Relaxed structures from a DFT study of randomly placed Cl atoms on C sites in TiC (Fm-3m); 5.8 per 100 lattice sites, or 12% of the C sites

They can include metastable forms, forms that only their symmetry keeps from distorting, and reference structures, such as a clean host or a free molecule. Many lattices were held, and may come from another functional. Learned potentials proposed many of the starting structures, and made any amorphous part.

A periodic cell (92 C, 12 Cl and 104 Ti atoms), relaxed in PBEsol with the lattice free:
208
Lattice="6.5747 -8.7631 6.5678 -10.937 -6.5644 -0.01 4.3751 -6.5815 -10.9504" pbc="T T T"
C -4.364 -15.332 -8.758
C -2.171 -13.137 -8.771
Ti -2.175 -10.951 -8.788
C -0.004 -10.98 -8.757
C -4.382 -10.933 -8.781
C -2.182 -8.753 -8.764
Ti -4.372 -13.146 -8.741
Ti 2.178 -10.912 -8.691
Ti -0.037 -8.944 -8.699
C 2.181 -8.752 -8.707
Ti 4.409 -8.783 -8.732
Ti 2.409 -6.571 -8.72
C 4.425 -6.554 -8.747
Ti -0.038 -13.131 -8.551
Ti -2.175 -17.469 -6.565
C 0.011 -17.51 -6.58
Ti -4.547 -15.357 -6.556
C 2.219 -15.333 -6.563
Cl -2.188 -15.228 -6.58
C -4.369 -13.131 -6.575
Ti 6.386 -13.119 -6.561
Ti -2.186 -12.914 -6.557
Ti -4.202 -10.907 -6.584
C -2.167 -10.904 -6.577
C -4.387 -8.767 -6.585
Ti -2.189 -8.751 -6.598
C -0.009 -8.769 -6.595
Ti 2.169 -8.794 -6.561
C 4.353 -8.802 -6.551
Ti 4.397 -6.785 -6.557
C 2.211 -6.567 -6.594
Ti 1.973 -4.356 -6.569
Ti 0.201 -15.319 -6.537
C -0.01 -13.142 -6.537
Ti 2.203 -13.126 -6.52
C 4.35 -13.149 -6.517
Cl -6.568 -10.972 -6.509
Ti 0.029 -10.936 -6.548
C 2.188 -10.948 -6.543
Ti 4.356 -10.919 -6.513
C 6.574 -10.94 -6.543
Ti 4.329 -15.334 -6.384
Ti -0.021 -6.604 -6.442
Ti 6.576 -15.362 -4.593
Ti -2.208 -6.6 -4.576
Ti 2.218 -6.576 -4.571
Cl -0.04 -19.702 -4.494
Ti 2.375 -19.677 -4.38
C -2.18 -17.506 -4.378
C 2.194 -17.525 -4.381
C 6.583 -17.498 -4.393
Ti 0.013 -17.306 -4.381
C -4.356 -15.333 -4.388
C -0.002 -15.293 -4.388
Ti 2.198 -15.304 -4.353
C 4.369 -15.333 -4.357
C 8.762 -15.329 -4.371
Ti -4.355 -13.144 -4.414
C -2.187 -13.143 -4.393
Ti 0.004 -13.149 -4.396
C 2.183 -13.143 -4.36
C -4.375 -10.957 -4.397
Ti -2.193 -10.966 -4.411
C 0.004 -10.967 -4.425
Ti 2.21 -10.985 -4.417
C 4.371 -10.956 -4.372
Ti 6.546 -10.903 -4.38
C -6.571 -8.781 -4.41
Ti -4.392 -8.797 -4.422
C -2.201 -8.78 -4.408
Ti 0.004 -8.802 -4.437
C 2.196 -8.774 -4.376
C -4.389 -6.584 -4.44
C -0.01 -6.576 -4.438
C 4.376 -6.584 -4.376
C 2.195 -4.391 -4.376
Ti 0 -4.344 -4.396
Ti 4.368 -17.505 -4.334
Ti 4.349 -13.128 -4.336
C 6.521 -13.141 -4.338
Ti 4.36 -8.783 -4.347
Ti -2.206 -15.301 -4.176
Ti -6.569 -10.952 -4.162
Ti 8.498 -13.14 -4.127
Ti -4.639 -6.573 -2.459
Ti -0.045 -6.52 -2.483
Ti 0.006 -11.037 -2.417
Ti -2.245 -9.038 -2.275
C -0.006 -8.781 -2.311
Ti 0.092 -19.657 -2.198
Ti -2.163 -17.495 -2.168
C 0.011 -17.527 -2.199
Ti 2.184 -17.517 -2.204
Ti -4.356 -15.336 -2.185
C -2.184 -15.337 -2.17
Ti 0.013 -15.318 -2.193
C 2.16 -15.339 -2.205
Ti 4.187 -15.334 -2.187
Cl 6.572 -15.329 -2.222
C -4.333 -13.152 -2.217
Ti -2.17 -13.161 -2.188
C 0.008 -13.148 -2.194
Ti 2.173 -13.147 -2.2
C 4.372 -13.145 -2.188
C -6.562 -10.967 -2.167
Ti -4.376 -11.006 -2.229
C -2.185 -11.03 -2.219
C 2.193 -11.001 -2.198
Ti 4.397 -10.951 -2.223
C 6.552 -10.912 -2.181
Ti 2.243 -8.995 -2.243
C -4.387 -8.787 -2.215
C 4.392 -8.775 -2.201
C -8.718 -8.728 -2.204
Ti -6.568 -8.747 -2.202
C -6.613 -6.576 -2.215
Ti 4.6 -6.618 -2.194
Ti -2.196 -4.427 -2.246
C 0.008 -4.387 -2.211
Ti 2.187 -4.189 -2.17
Ti 0.194 -2.184 -2.235
C 8.731 -13.145 -2.143
Ti 6.482 -12.919 -2.149
Cl -2.301 -6.689 -2.115
Cl 2.208 -6.583 -2.14
Ti -0.035 -8.764 -0.374
Ti -4.392 -8.979 -0.067
C -2.168 -17.531 -0.008
Ti 0.015 -17.356 -0.012
C -4.343 -15.346 -0.027
Ti -2.206 -15.343 -0.011
C 0.009 -15.344 -0.022
Ti 2.2 -15.338 -0.032
C 4.363 -15.337 -0.04
Ti 0.013 -13.334 -0.035
Ti -4.343 -13.183 -0.028
C -2.169 -13.16 -0.022
C 2.188 -13.15 -0.015
Ti 4.376 -13.169 -0.037
C 6.536 -13.147 -0.02
Ti -6.566 -10.954 -0.022
C -4.401 -11.001 -0.028
Ti -2.373 -11.02 0.005
Cl 0.017 -10.978 0.029
Ti 2.403 -10.979 -0.009
C 4.427 -10.962 -0.035
Ti 6.591 -10.912 -0.01
Ti -8.737 -8.762 0.014
C -6.566 -8.754 -0.047
C -2.188 -8.775 -0.023
C 2.214 -8.774 -0.023
Ti 4.443 -8.769 -0.04
C -8.779 -6.558 -0.01
Ti -6.773 -6.572 -0.009
Cl -4.392 -6.582 -0.049
C 4.455 -6.588 -0.029
Cl 0.118 -6.546 0.011
C -6.547 -4.37 -0.005
C -2.185 -4.372 0.025
C 2.205 -4.378 0.006
Ti -4.357 -4.186 -0.021
Ti -0.004 -4.192 0.011
C -0.003 -2.189 -0.002
Ti 0.025 -0.192 0.01
Ti 2.454 -6.585 0.248
Ti -2.201 -2.171 0.237
Ti -2.142 -6.517 0.337
Ti 4.454 -10.983 1.994
Ti -6.566 -8.745 1.976
Ti 4.46 -6.549 2.048
Ti -2.145 -17.517 2.133
Ti -4.321 -15.359 2.141
Ti -0.052 -15.359 2.138
Ti -2.157 -13.186 2.104
C -4.326 -13.14 2.115
Ti 2.212 -13.149 2.144
Cl 0.028 -8.756 2.121
C -2.16 -15.348 2.161
C -0.006 -13.188 2.17
C 4.381 -13.15 2.171
C -2.172 -10.955 2.165
C 2.207 -10.959 2.181
C 6.581 -10.959 2.178
C -6.547 -10.935 2.198
Ti -4.404 -10.947 2.185
C -4.403 -8.761 2.181
Ti -2.384 -8.824 2.187
Ti 2.444 -8.804 2.206
C 4.458 -8.779 2.193
C 0.009 -4.318 2.227
Ti 2.228 -4.326 2.22
C -2.181 -6.558 2.286
C 2.217 -6.567 2.266
Ti -0.044 -11.202 2.389
Ti 0.011 -6.305 2.406
Ti -4.122 -13.133 4.098
Ti -2.184 -15.325 4.344
Ti 1.989 -10.961 4.347
C 2.209 -8.761 4.343
C -4.336 -15.32 4.36
Ti 0.002 -13.19 4.394
C 2.19 -13.159 4.367
C -2.147 -13.135 4.368
Cl 4.383 -10.98 4.392
Ti -2.184 -10.945 4.403
C -0.03 -10.939 4.405
Ti 4.51 -8.773 4.381
Cl 4.431 -6.551 4.439

A periodic cell (92 C, 12 Cl and 104 Ti atoms), relaxed in PBEsol with the lattice free:
208
Lattice="-10.9612 -0.0236 -6.5554 -4.3735 8.7431 8.7536 4.4199 8.7807 -8.7681" pbc="T T T"
C -6.508 8.78 -13.134
Ti -4.345 8.779 -13.129
Ti -8.491 6.83 -10.973
C -8.69 8.822 -10.956
Ti -6.452 8.833 -10.956
Ti -2.166 8.755 -10.966
C 0.028 8.778 -10.957
Ti -8.627 10.989 -10.959
Ti -4.352 10.96 -10.965
C -6.475 6.66 -10.945
Ti -4.303 6.659 -10.947
C -4.335 8.779 -10.946
C -6.51 10.958 -10.942
Ti -2.18 10.943 -8.975
C -4.349 6.624 -8.756
Ti -2.185 6.585 -8.773
Ti -4.348 8.785 -8.766
C -2.164 8.779 -8.759
Ti 0.026 8.824 -8.794
C 2.247 8.789 -8.768
C -8.658 10.959 -8.769
Ti -6.512 10.966 -8.776
C -4.339 10.954 -8.764
C -6.523 13.133 -8.761
C -6.526 4.397 -8.744
C -8.731 6.583 -8.735
Ti -6.516 6.625 -8.71
Ti -8.524 8.779 -8.715
C -6.509 8.779 -8.749
Ti -8.642 13.18 -8.747
Ti -8.527 4.432 -8.47
Ti 0.084 6.768 -6.762
C 0.054 8.851 -6.661
Ti 0.287 11.051 -6.668
C -4.439 4.36 -6.584
Ti -2.427 4.355 -6.622
C -2.178 6.543 -6.574
C -6.561 6.572 -6.553
Ti -4.445 6.588 -6.572
C 2.246 6.618 -6.574
Ti -2.242 8.563 -6.633
C -8.738 8.746 -6.569
C -4.379 8.739 -6.587
Ti 2.325 8.826 -6.648
C -10.894 10.927 -6.6
Ti -8.705 10.94 -6.579
C -6.571 10.931 -6.596
Ti -4.556 10.915 -6.618
Cl -2.131 10.997 -6.605
C 2.303 10.991 -6.597
C -8.701 13.141 -6.576
Ti -6.568 13.145 -6.598
C -4.345 13.126 -6.592
Ti -10.842 13.169 -6.584
C -10.883 15.329 -6.566
Ti -8.716 15.316 -6.573
C -6.517 15.313 -6.57
Ti -8.789 2.143 -6.453
C -10.948 2.159 -6.502
C -6.59 2.159 -6.492
C -8.754 4.371 -6.485
Ti -6.548 4.389 -6.484
C -10.931 6.535 -6.464
Ti -8.707 6.586 -6.475
Ti -6.562 8.735 -6.55
Ti -10.878 17.445 -6.52
Ti -10.914 8.723 -6.378
Ti -10.939 4.362 -6.33
Ti 0.142 9.054 -4.688
Ti -10.898 10.923 -4.551
C -6.621 4.358 -4.364
C -2.408 4.366 -4.374
Cl 2.13 4.383 -4.354
Ti -0.51 4.591 -4.392
C -8.76 6.549 -4.363
Ti -6.599 6.549 -4.364
C -4.475 6.537 -4.386
Ti -2.465 6.535 -4.398
Ti -8.734 8.711 -4.373
C -6.584 8.725 -4.392
Ti -4.471 8.688 -4.398
C -2.217 8.669 -4.386
Ti -2.29 10.598 -4.39
C -8.733 10.93 -4.432
Ti -6.586 10.878 -4.436
C -4.39 10.862 -4.406
C 0.063 11.021 -4.422
Ti -4.604 12.888 -4.41
C -10.863 13.14 -4.376
Ti -8.716 13.145 -4.429
C -6.575 13.124 -4.402
Cl -2.179 13.118 -4.412
Ti 0.268 13.192 -4.417
C -8.723 15.331 -4.387
Ti -6.715 15.326 -4.384
Cl -4.278 15.259 -4.405
Ti -10.857 15.365 -4.414
Ti -10.922 2.16 -4.334
C -8.761 2.165 -4.347
Ti -6.625 2.181 -4.34
C -4.461 2.181 -4.34
C -10.942 4.354 -4.326
Ti -8.747 4.361 -4.326
Ti -4.494 4.375 -4.348
Ti -10.927 6.531 -4.337
Cl 0.043 6.763 -4.297
C -10.931 8.726 -4.344
Ti -8.526 10.915 -2.435
C -6.59 2.17 -2.204
Ti -4.421 2.165 -2.155
C -2.209 2.177 -2.166
Cl 0.037 4.254 -2.208
C -13.081 4.353 -2.189
Ti -10.927 4.356 -2.172
C -8.768 4.356 -2.178
Ti -6.606 4.366 -2.213
C -4.451 4.355 -2.175
Ti -13.108 6.508 -2.181
C -10.926 6.504 -2.165
Ti -8.75 6.504 -2.216
C -6.596 6.54 -2.194
Ti -4.481 6.516 -2.174
C -2.211 6.508 -2.176
Ti -10.918 8.519 -2.176
C -13.099 8.623 -2.181
C -8.767 8.738 -2.195
Ti -6.59 8.708 -2.198
C -4.438 8.705 -2.187
Cl -0.026 8.824 -2.248
C -6.55 10.917 -2.212
Ti -4.527 10.892 -2.205
Cl -2.083 10.938 -2.175
Ti 0.316 11.218 -2.189
C -4.333 13.117 -2.231
C -8.693 13.153 -2.193
Ti -6.56 13.152 -2.193
C 0.072 13.198 -2.211
Ti -10.683 13.382 -2.197
C -6.52 15.336 -2.2
Ti 0.106 15.341 -2.167
C -2.138 15.385 -2.204
Ti -2.429 4.35 -2.139
Ti -2.438 8.492 -2.149
Cl -10.898 10.987 -2.118
Ti -2.127 13.39 -2.014
Ti -4.378 15.376 -2.027
Ti 0.016 1.904 -1.941
Ti 0.096 6.514 -1.884
Ti -4.362 13.137 -0.198
Ti -6.561 6.574 -0.073
C -4.38 2.194 -0.006
Ti -2.164 2.192 -0.013
Ti -8.783 4.324 -0.041
C -6.583 4.37 -0.045
Ti -4.391 4.371 -0.01
C -2.178 4.372 0.001
C -13.114 6.528 0.023
Ti -10.973 6.503 -0.002
C -8.771 6.517 -0.041
C -4.394 6.543 -0.001
Ti -2.204 6.519 0.04
Ti -8.775 8.547 -0.04
C -10.952 8.72 0.022
C -6.588 8.728 -0.011
Ti -4.399 8.66 -0.019
C -2.172 8.719 -0.015
Cl -8.801 10.94 -0.043
Ti -6.388 10.913 0.008
C -4.335 10.918 -0.038
C -6.551 13.126 -0.009
C -2.126 13.165 -0.008
Ti -8.734 13.355 -0.011
C -4.342 15.353 -0.011
Ti -2.094 15.401 -0.001
Ti -13.119 8.642 0.074
C -13.167 10.888 0.052
Ti -2.153 10.892 0.172
Ti -11.177 10.858 0.284
Ti -6.579 4.604 1.937
Ti -8.803 6.526 1.976
Ti -4.347 10.664 2.003
Ti -1.893 13.204 1.993
C -4.362 4.377 2.173
Ti -2.138 4.394 2.189
Ti -4.334 6.54 2.151
C -2.169 6.547 2.183
C -6.574 6.592 2.181
C -13.131 8.704 2.224
Ti -10.954 8.682 2.234
C -8.771 8.728 2.186
Ti -6.622 8.747 2.156
C -4.366 8.687 2.175
Ti -2.151 8.656 2.174
C -6.594 10.922 2.166
C -2.149 10.917 2.216
Cl -4.325 13.099 2.182
Ti -8.811 10.902 2.366
Ti -2.198 10.594 4.338
C -4.3 6.533 4.37
Ti -6.321 6.774 4.371
Ti -4.336 8.591 4.386
C -10.944 8.707 4.392
C -6.573 8.773 4.379
Ti -8.808 8.872 4.416
Ti -6.774 10.911 4.411
Cl -4.424 11.021 4.395
Ti -6.587 8.745 6.595
C -4.358 8.685 6.584

A periodic cell (92 C, 12 Cl and 104 Ti atoms), relaxed in PBEsol with the lattice free:
208
Lattice="-0.0004 -8.7652 8.7638 -4.3624 8.7674 8.7661 -13.1372 -2.2047 -2.2037" pbc="T T T"
Ti -13.157 -4.226 0.027
C -13.173 -2.197 -0.016
Ti -11.003 -2.232 -0.022
C -8.797 -2.201 -0.002
Ti -6.529 -2.181 0.003
Ti -8.978 -0.226 0.028
C -11.037 -0.08 -0.034
C -2.172 -0.008 0.011
Ti -13.214 -0.09 0.213
Ti -4.173 -0.035 0.271
C -13.146 -4.403 2.172
Ti -10.977 -4.408 2.184
C -8.768 -4.391 2.173
Ti -13.161 -2.231 2.208
C -10.963 -2.239 2.194
Ti -8.762 -2.226 2.203
C -6.567 -2.201 2.172
Ti -4.373 -2.194 2.22
C -2.199 -2.212 2.213
Ti -10.96 -0.223 2.238
C -13.142 -0.021 2.227
C -8.756 -0.007 2.178
C -4.37 -0.006 2.25
Ti -13.352 2.156 2.224
Ti -4.349 2.213 2.241
C -2.194 2.185 2.209
Ti -13.145 -6.565 2.332
Ti -2.166 0.009 2.26
Ti -6.581 -4.402 2.375
Ti -6.552 -0.024 2.374
Ti -8.517 2.215 2.418
Ti -6.561 -2.186 4.225
Ti -10.967 -6.598 4.318
C -8.776 -6.583 4.342
Ti -13.144 -4.372 4.318
C -10.953 -4.396 4.317
Ti -8.769 -4.366 4.349
C -13.142 -2.204 4.331
Ti -10.958 -2.215 4.329
C -13.145 2.174 4.324
Ti -6.487 2.209 4.253
C -13.156 -6.589 4.363
C -6.575 -4.394 4.399
C -2.197 -4.374 4.378
Ti -4.379 -4.349 4.402
C -8.754 -2.202 4.375
C -4.379 -2.187 4.401
Ti -2.177 -2.189 4.373
C -15.292 -0.023 4.368
Ti -13.128 -0.024 4.351
C -10.94 -0.015 4.356
Ti -8.767 -0.02 4.399
C -6.548 0.002 4.417
Ti -4.346 -0.008 4.42
C -2.187 -0.004 4.393
Ti -15.321 2.192 4.358
C -8.739 2.195 4.423
C -4.352 2.194 4.401
Ti -2.216 2.168 4.397
C -15.326 4.365 4.367
Ti -8.702 4.392 4.391
C -2.226 4.372 4.395
Ti -10.954 2.149 4.504
Ti -8.784 -6.568 6.346
Ti -10.96 -4.38 6.331
Ti -13.153 -2.198 6.348
Ti -10.798 -8.862 6.443
Ti -13.162 2.174 6.358
Ti -10.992 4.388 6.38
C -8.786 -8.786 6.542
C -10.992 -6.611 6.47
Ti -13.215 -6.39 6.455
Ti -4.35 -6.359 6.52
Ti -6.587 -4.576 6.5
C -13.144 -4.366 6.548
Ti -8.932 -2.185 6.482
Ti -10.973 -0.029 6.539
C -8.717 -0.011 6.548
Ti -6.55 -0.003 6.539
Ti -8.924 2.175 6.548
Ti -15.34 4.341 6.537
C -4.368 4.389 6.538
Ti -6.514 4.618 6.523
Ti -13.145 6.529 6.53
Cl -13.157 -8.789 6.561
C -6.588 -6.599 6.558
C -2.192 -6.562 6.575
C -8.766 -4.394 6.555
Ti -2.177 -4.368 6.566
C -4.363 -4.338 6.558
Cl -6.55 -2.256 6.605
C -15.3 -2.206 6.567
C -10.963 -2.208 6.559
Ti -4.166 -2.171 6.56
C -2.157 -2.176 6.565
Ti -15.299 -0.024 6.563
C -13.129 -0.013 6.569
C -4.36 0.012 6.581
Ti -2.162 -0.002 6.552
C -15.316 2.168 6.555
C -10.964 2.171 6.579
Ti -4.158 2.171 6.557
Cl -6.551 2.267 6.609
C -13.137 4.367 6.556
C -8.743 4.362 6.576
Ti -8.774 6.393 6.565
C -10.941 6.561 6.562
Ti -11.226 -6.874 8.433
Ti -4.35 4.362 8.551
Cl -6.589 -8.652 8.712
C -13.21 -6.66 8.73
Cl -13.048 -2.324 8.741
C -15.315 -0.039 8.744
Ti -4.364 -0.006 8.737
Cl -12.987 2.264 8.728
C -15.376 4.353 8.746
Cl -8.829 -6.561 8.789
C -4.366 -6.553 8.761
Ti -2.362 -6.554 8.752
Ti -6.338 -6.314 8.793
Ti -13.4 -4.647 8.796
Cl -10.938 -4.461 8.767
C -2.192 -4.371 8.755
C -6.501 -4.291 8.777
Ti -4.327 -4.291 8.778
Ti -8.505 -4.133 8.792
Ti -15.471 -2.215 8.75
C -4.35 -2.168 8.764
Ti -2.201 -2.158 8.753
C -8.647 -2.143 8.764
Ti -10.7 -1.996 8.786
Ti -13.153 -0.027 8.758
C -10.872 -0.033 8.76
Ti -8.65 0 8.753
C -6.514 0.022 8.777
Ti -10.669 1.933 8.802
Ti -15.286 2.15 8.765
C -8.665 2.2 8.776
C -4.351 2.195 8.764
Cl -10.984 4.295 8.76
Ti -8.54 4.362 8.757
C -6.526 4.38 8.763
Ti -13.372 4.591 8.757
C -4.365 6.537 8.771
C -8.746 6.574 8.779
Ti -6.537 6.579 8.788
Ti -4.344 8.573 8.756
Ti -6.473 -2.12 9.002
Ti -6.497 2.179 9.008
Cl -10.905 -6.55 10.845
C -6.5 -6.551 10.943
C -13.14 -4.41 10.945
C -15.311 -2.218 10.941
C -10.921 -2.147 10.949
Ti -15.309 -0.023 10.929
C -13.13 -0.018 10.929
C -15.319 2.169 10.915
Cl -4.418 4.372 10.932
Ti -15.363 -4.384 10.969
C -8.728 -4.361 10.974
C -4.366 -4.373 10.966
Ti -2.268 -4.437 10.952
Ti -6.497 -4.328 11.019
Ti -8.691 -2.154 11.018
C -6.536 -2.166 11.022
Ti -4.363 -2.2 11.004
C -2.23 -2.208 10.964
Ti -10.941 -0.003 10.964
C -8.713 0.007 10.959
Ti -6.535 -0.007 11.001
C -4.373 -0.035 10.976
Ti -4.339 1.996 10.98
C -10.913 2.187 10.952
Ti -8.744 2.187 10.989
C -6.533 2.201 11.008
C -8.775 4.385 10.968
Ti -6.766 4.411 11.034
Ti -13.172 -2.191 11.14
Ti -13.127 2.189 11.106
Ti -10.908 -4.142 11.152
Ti -8.72 0.01 12.97
Ti -13.174 -4.392 13.121
C -10.943 -4.382 13.135
Ti -4.368 -4.37 13.146
Ti -15.326 -2.223 13.133
C -15.329 -0.026 13.107
Ti -13.164 -0.027 13.083
C -10.933 0.001 13.094
Ti -4.356 -0.028 13.148
Ti -10.91 2.169 13.11
C -4.362 2.192 13.115
C -6.546 -4.36 13.166
C -13.142 -2.209 13.151
Ti -10.923 -2.162 13.157
C -8.739 -2.17 13.159
Ti -6.547 -2.154 13.163
C -4.36 -2.182 13.157
C -6.56 0.01 13.171
C -8.737 2.19 13.157
Ti -6.565 2.195 13.155
Ti -11.16 -0.018 15.084
Ti -4.35 2.185 15.144
C -15.333 -2.222 15.303
Ti -4.337 -2.181 15.303
C -6.556 -2.141 15.346
Ti -6.368 0.021 15.318
C -4.346 0.003 15.335
Cl -8.788 0.016 15.401
